Relaxed surfaces of ErNi4B (P6/mmm)

Miller indices refer to the conventional cell with roughly a = 4.9 Å, c = 6.9 Å. A slab's termination, or an adsorbate's site, needn't be the most stable one. Unless it was free, the lattice is the bulk crystal's, which may come from another functional.

A (0001) slab (4 B, 4 Er and 16 Ni atoms), relaxed in RPBE with the first 9 atoms held:
24
Lattice="5.0058 0 0 -2.5029 4.3351 0 0 0 27.2343" pbc="T T F"
Er 0 0 11.142
B 2.503 1.445 11.142
B 0 2.89 11.142
Ni 2.503 0 12.591
Ni -1.251 2.168 12.591
Ni 1.251 2.168 12.591
Er 0 0 14.644
Ni 2.503 1.445 14.644
Ni 0 2.89 14.644
Er 0 0 7.709
Ni 2.503 1.445 7.65
Ni 0 2.89 7.65
Ni 2.503 0 9.683
Ni -1.251 2.168 9.683
Ni 1.251 2.168 9.683
Ni 2.503 0 16.68
Ni -1.251 2.168 16.68
Ni 1.251 2.168 16.68
Er 0 0 18.233
B 2.503 1.445 18.158
B 0 2.89 18.158
Ni 2.503 0 19.556
Ni -1.251 2.168 19.556
Ni 1.251 2.168 19.556

A (0001) slab with C added as an adsorbate (4 B, 1 C, 4 Er and 16 Ni atoms), relaxed in RPBE with the first 18 atoms held:
25
Lattice="5.0058 0 0 -2.5029 4.3351 0 0 0 27.2343" pbc="T T F"
Ni 2.503 0 6.428
Ni -1.251 2.168 6.428
Ni 1.251 2.168 6.428
Er 0 0 7.751
B 2.503 1.445 7.827
B 0 2.89 7.827
Ni 2.503 0 9.304
Ni -1.251 2.168 9.304
Ni 1.251 2.168 9.304
Er 0 0 11.341
Ni 2.503 1.445 11.341
Ni 0 2.89 11.341
Ni 2.503 0 13.394
Ni -1.251 2.168 13.394
Ni 1.251 2.168 13.394
Er 0 0 14.842
B 2.503 1.445 14.842
B 0 2.89 14.842
Ni 2.503 0 16.28
Ni -1.251 2.168 16.277
Ni 1.251 2.168 16.277
Ni 2.503 1.578 18.336
Ni 0 2.757 18.336
Er 0 0 18.395
C 2.503 0 19.064
